Relaxed structures from a DFT study of AlMe2(OiPr) adsorbed on bare Ru(0001)

They can include metastable forms and reference structures, such as a clean host or a free molecule. Learned potentials proposed many of the starting structures, and made any amorphous part.

A slab (AlC5H13ORu64), relaxed in vdW-DF2 with the first 32 atoms held:
84
Lattice="11.1785 0 0 -5.5893 9.6809 0 0 0 31.086" pbc="T T F"
Ru 0 1.613 5.181
Ru 2.795 1.613 5.181
Ru 5.589 1.613 5.181
Ru 8.384 1.613 5.181
Ru -1.398 4.034 5.181
Ru 1.398 4.034 5.181
Ru 4.191 4.034 5.181
Ru 6.987 4.034 5.181
Ru -2.795 6.455 5.181
Ru 0 6.455 5.181
Ru 2.795 6.455 5.181
Ru 5.589 6.455 5.181
Ru -4.191 8.874 5.181
Ru -1.398 8.874 5.181
Ru 1.398 8.874 5.181
Ru 4.191 8.874 5.181
Ru 1.398 0.807 7.384
Ru 4.191 0.807 7.384
Ru 6.987 0.807 7.384
Ru 9.782 0.807 7.384
Ru 0 3.227 7.384
Ru 2.795 3.227 7.384
Ru 5.589 3.227 7.384
Ru 8.384 3.227 7.384
Ru -1.398 5.647 7.384
Ru 1.398 5.647 7.384
Ru 4.191 5.647 7.384
Ru 6.987 5.647 7.384
Ru -2.795 8.068 7.384
Ru 0 8.068 7.384
Ru 2.795 8.068 7.384
Ru 5.589 8.068 7.384
Ru 0.014 1.608 9.588
Ru 2.8 1.613 9.602
Ru 5.594 1.611 9.58
Ru 8.389 1.609 9.581
Ru -1.39 4.029 9.584
Ru 1.402 4.028 9.565
Ru 4.196 4.026 9.58
Ru 6.995 4.032 9.575
Ru 2.799 6.449 9.574
Ru -2.788 6.452 9.584
Ru 0.008 6.452 9.583
Ru 5.595 6.452 9.583
Ru -4.186 8.877 9.585
Ru -1.393 8.87 9.57
Ru 1.402 8.869 9.575
Ru 4.196 8.87 9.571
Ru 4.234 0.818 11.725
Ru 6.991 0.8 11.697
Ru 9.752 0.812 11.689
Ru -0.019 3.248 11.695
Ru 5.603 3.236 11.7
Ru 8.388 3.223 11.7
Ru 2.82 3.255 11.731
Ru -1.386 5.648 11.706
Ru 1.402 5.641 11.7
Ru 4.191 5.64 11.7
Ru 6.989 5.648 11.703
Ru -2.784 8.027 11.694
Ru 5.575 8.036 11.694
Ru 0.001 8.066 11.699
Ru 2.794 8.066 11.702
Ru 1.371 0.78 11.775
O 1.512 0.705 13.965
Al 2.992 1.756 14.199
H 5.646 8.949 14.226
H 10.224 1.503 14.676
H -0.871 9.424 14.656
H 1.647 3.968 14.806
C -4.996 9.667 14.862
C 4.526 0.755 15.02
H 5.46 1.321 14.965
C 2.555 3.465 15.144
H 3.377 4.186 15.112
H -3.478 8.22 15.431
C -0.417 0.969 15.465
C -4.202 8.882 15.911
H 10.029 0.429 16.072
H 4.25 0.672 16.082
H 0.086 1.704 16.098
H 2.407 3.179 16.196
H 6.293 8.272 16.507
H -3.669 9.553 16.59

A slab (Ru64), relaxed in rev-vdW-DF2 with the first 32 atoms held:
64
Lattice="10.8452 0 0 -5.4226 9.3922 0 0 0 30.159" pbc="T T F"
Ru 0 1.565 5.027
Ru 2.711 1.565 5.027
Ru 5.423 1.565 5.027
Ru 8.134 1.565 5.027
Ru -1.356 3.914 5.027
Ru 1.356 3.914 5.027
Ru 4.066 3.914 5.027
Ru 6.779 3.914 5.027
Ru -2.711 6.262 5.027
Ru 0 6.262 5.027
Ru 2.711 6.262 5.027
Ru 5.423 6.262 5.027
Ru -4.066 8.609 5.027
Ru -1.356 8.609 5.027
Ru 1.356 8.609 5.027
Ru 4.066 8.609 5.027
Ru 1.356 0.783 7.164
Ru 4.066 0.783 7.164
Ru 6.779 0.783 7.164
Ru 9.49 0.783 7.164
Ru 0 3.131 7.164
Ru 2.711 3.131 7.164
Ru 5.423 3.131 7.164
Ru 8.134 3.131 7.164
Ru -1.356 5.479 7.164
Ru 1.356 5.479 7.164
Ru 4.066 5.479 7.164
Ru 6.779 5.479 7.164
Ru -2.711 7.827 7.164
Ru 0 7.827 7.164
Ru 2.711 7.827 7.164
Ru 5.423 7.827 7.164
Ru 0.006 1.562 9.295
Ru 2.717 1.562 9.295
Ru 5.428 1.562 9.295
Ru 8.139 1.562 9.295
Ru -1.35 3.91 9.295
Ru 1.361 3.91 9.295
Ru 4.073 3.91 9.295
Ru 6.784 3.91 9.295
Ru -2.706 6.258 9.295
Ru 0.006 6.258 9.295
Ru 2.717 6.258 9.295
Ru 5.428 6.258 9.295
Ru -4.061 8.607 9.295
Ru -1.35 8.607 9.295
Ru 1.361 8.607 9.295
Ru 4.073 8.607 9.295
Ru 1.358 0.782 11.359
Ru 4.069 0.781 11.359
Ru 6.78 0.782 11.359
Ru 9.491 0.782 11.359
Ru 0.002 3.13 11.359
Ru 2.713 3.13 11.359
Ru 5.424 3.13 11.359
Ru 8.136 3.13 11.359
Ru -1.354 5.478 11.359
Ru 1.357 5.478 11.359
Ru 4.069 5.478 11.359
Ru 6.78 5.478 11.359
Ru -2.71 7.826 11.359
Ru 0.002 7.827 11.359
Ru 2.713 7.826 11.359
Ru 5.425 7.826 11.359

A slab (AlC5H13ORu64), relaxed in rev-vdW-DF2 with the first 32 atoms held:
84
Lattice="10.8452 0 0 -5.4226 9.3922 0 0 0 30.159" pbc="T T F"
Ru 0 1.565 5.027
Ru 2.711 1.565 5.027
Ru 5.423 1.565 5.027
Ru 8.134 1.565 5.027
Ru -1.356 3.914 5.027
Ru 1.356 3.914 5.027
Ru 4.066 3.914 5.027
Ru 6.779 3.914 5.027
Ru -2.711 6.262 5.027
Ru 0 6.262 5.027
Ru 2.711 6.262 5.027
Ru 5.423 6.262 5.027
Ru -4.066 8.609 5.027
Ru -1.356 8.609 5.027
Ru 1.356 8.609 5.027
Ru 4.066 8.609 5.027
Ru 1.356 0.783 7.164
Ru 4.066 0.783 7.164
Ru 6.779 0.783 7.164
Ru 9.49 0.783 7.164
Ru 0 3.131 7.164
Ru 2.711 3.131 7.164
Ru 5.423 3.131 7.164
Ru 8.134 3.131 7.164
Ru -1.356 5.479 7.164
Ru 1.356 5.479 7.164
Ru 4.066 5.479 7.164
Ru 6.779 5.479 7.164
Ru -2.711 7.827 7.164
Ru 0 7.827 7.164
Ru 2.711 7.827 7.164
Ru 5.423 7.827 7.164
Ru -0.003 1.566 9.291
Ru 2.719 1.568 9.293
Ru 5.436 1.567 9.29
Ru 8.145 1.558 9.293
Ru -1.345 3.911 9.304
Ru 1.372 3.908 9.294
Ru 4.071 3.905 9.3
Ru 6.78 3.918 9.274
Ru -2.703 6.249 9.294
Ru 0.003 6.261 9.292
Ru 2.716 6.256 9.299
Ru 5.432 6.258 9.292
Ru -4.064 8.605 9.299
Ru -1.341 8.603 9.294
Ru 1.36 8.607 9.293
Ru 4.082 8.601 9.272
Ru 1.382 0.753 11.371
Ru 4.054 0.772 11.381
Ru 6.795 0.788 11.36
Ru 9.478 0.751 11.369
Ru 0.023 3.15 11.392
Ru 5.437 3.132 11.353
Ru 8.107 3.135 11.368
Ru 2.75 3.162 11.354
Ru -1.367 5.492 11.354
Ru 1.367 5.499 11.354
Ru 4.073 5.482 11.354
Ru 6.783 5.463 11.353
Ru -2.701 7.844 11.382
Ru 0.034 7.807 11.356
Ru 2.717 7.835 11.356
Ru 5.392 7.812 11.352
C -2.718 9.389 13.08
H 1.81 0.503 13.527
H 3.606 0.519 13.504
Al 9.262 2.221 13.52
H -2.704 8.351 13.51
O -0.01 3.113 13.565
H 0.937 4.934 13.703
H 2.615 3.131 13.94
C 0.708 4.066 14.371
C 2.019 3.447 14.819
H 7.721 0.996 15.148
H -1.093 5.003 15.131
C 8.518 1.744 15.274
H 2.623 4.175 15.38
H 1.837 2.564 15.452
C -0.158 4.566 15.515
H 8.084 2.623 15.775
H 9.289 1.319 15.937
H 0.38 5.346 16.074
H -0.405 3.75 16.209

A slab (AlC5H13ORu64), relaxed in vdW-DF2 with the first 32 atoms held:
84
Lattice="11.1785 0 0 -5.5893 9.6809 0 0 0 31.086" pbc="T T F"
Ru 0 1.613 5.181
Ru 2.795 1.613 5.181
Ru 5.589 1.613 5.181
Ru 8.384 1.613 5.181
Ru -1.398 4.034 5.181
Ru 1.398 4.034 5.181
Ru 4.191 4.034 5.181
Ru 6.987 4.034 5.181
Ru -2.795 6.455 5.181
Ru 0 6.455 5.181
Ru 2.795 6.455 5.181
Ru 5.589 6.455 5.181
Ru -4.191 8.874 5.181
Ru -1.398 8.874 5.181
Ru 1.398 8.874 5.181
Ru 4.191 8.874 5.181
Ru 1.398 0.807 7.384
Ru 4.191 0.807 7.384
Ru 6.987 0.807 7.384
Ru 9.782 0.807 7.384
Ru 0 3.227 7.384
Ru 2.795 3.227 7.384
Ru 5.589 3.227 7.384
Ru 8.384 3.227 7.384
Ru -1.398 5.647 7.384
Ru 1.398 5.647 7.384
Ru 4.191 5.647 7.384
Ru 6.987 5.647 7.384
Ru -2.795 8.068 7.384
Ru 0 8.068 7.384
Ru 2.795 8.068 7.384
Ru 5.589 8.068 7.384
Ru 4.208 8.863 9.547
Ru -0.004 1.617 9.586
Ru 2.801 1.616 9.58
Ru 5.6 1.615 9.581
Ru 8.398 1.609 9.584
Ru -1.386 4.031 9.594
Ru 1.412 4.03 9.581
Ru 4.194 4.025 9.582
Ru 6.989 4.039 9.557
Ru -2.786 6.443 9.584
Ru 2.799 6.45 9.581
Ru 5.601 6.45 9.576
Ru 0.004 6.453 9.574
Ru -4.191 8.87 9.587
Ru -1.383 8.869 9.58
Ru 1.402 8.872 9.575
Ru 1.428 0.774 11.717
Ru 4.18 0.799 11.723
Ru 7 0.811 11.704
Ru 9.768 0.771 11.725
Ru 5.601 3.23 11.7
Ru 8.351 3.228 11.725
Ru 0.024 3.256 11.749
Ru 2.833 3.265 11.694
Ru 4.195 5.648 11.699
Ru 6.996 5.628 11.698
Ru -1.407 5.668 11.7
Ru 1.419 5.673 11.694
Ru 0.037 8.045 11.699
Ru -2.785 8.087 11.724
Ru 2.798 8.076 11.699
Ru 5.555 8.056 11.694
C -2.817 9.678 13.578
Al 9.529 2.174 13.926
H 1.886 0.498 13.999
H 3.66 0.516 13.977
O -0.117 3.128 14.011
H -2.803 8.654 13.985
H 1.306 4.56 14.409
H -0.938 5.565 14.833
C 0.561 3.999 14.985
H 7.908 0.992 15.539
H 1.99 2.454 15.521
C -0.431 4.987 15.611
C 8.701 1.733 15.669
C 1.286 3.126 16.016
H 8.255 2.623 16.127
H -1.183 4.468 16.21
H 0.101 5.688 16.26
H 9.435 1.326 16.372
H 0.574 2.527 16.59
H 1.846 3.755 16.713

A slab (Ru64), relaxed in vdW-DF2 with the first 32 atoms held:
64
Lattice="11.1785 0 0 -5.5893 9.6809 0 0 0 31.086" pbc="T T F"
Ru 0 1.613 5.181
Ru 2.795 1.613 5.181
Ru 5.589 1.613 5.181
Ru 8.384 1.613 5.181
Ru -1.398 4.034 5.181
Ru 1.398 4.034 5.181
Ru 4.191 4.034 5.181
Ru 6.987 4.034 5.181
Ru -2.795 6.455 5.181
Ru 0 6.455 5.181
Ru 2.795 6.455 5.181
Ru 5.589 6.455 5.181
Ru -4.191 8.874 5.181
Ru -1.398 8.874 5.181
Ru 1.398 8.874 5.181
Ru 4.191 8.874 5.181
Ru 1.398 0.807 7.384
Ru 4.191 0.807 7.384
Ru 6.987 0.807 7.384
Ru 9.782 0.807 7.384
Ru 0 3.227 7.384
Ru 2.795 3.227 7.384
Ru 5.589 3.227 7.384
Ru 8.384 3.227 7.384
Ru -1.398 5.647 7.384
Ru 1.398 5.647 7.384
Ru 4.191 5.647 7.384
Ru 6.987 5.647 7.384
Ru -2.795 8.068 7.384
Ru 0 8.068 7.384
Ru 2.795 8.068 7.384
Ru 5.589 8.068 7.384
Ru 0.007 1.61 9.58
Ru 2.801 1.61 9.58
Ru 5.596 1.61 9.581
Ru 8.39 1.611 9.581
Ru -1.391 4.029 9.581
Ru 1.404 4.031 9.58
Ru 4.199 4.03 9.581
Ru 6.993 4.03 9.58
Ru -2.789 6.45 9.581
Ru 0.006 6.45 9.581
Ru 2.801 6.451 9.58
Ru 5.596 6.45 9.581
Ru -4.186 8.871 9.58
Ru -1.391 8.871 9.58
Ru 1.404 8.871 9.581
Ru 4.198 8.871 9.58
Ru 1.399 0.804 11.703
Ru 4.196 0.808 11.704
Ru 6.988 0.803 11.705
Ru 9.784 0.808 11.705
Ru 0.001 3.226 11.705
Ru 2.799 3.227 11.705
Ru 5.59 3.225 11.706
Ru 8.388 3.224 11.706
Ru -1.393 5.646 11.705
Ru 1.4 5.645 11.705
Ru 4.194 5.644 11.705
Ru 6.989 5.649 11.706
Ru -2.792 8.065 11.705
Ru 0.001 8.067 11.705
Ru 2.799 8.068 11.705
Ru 5.593 8.066 11.705
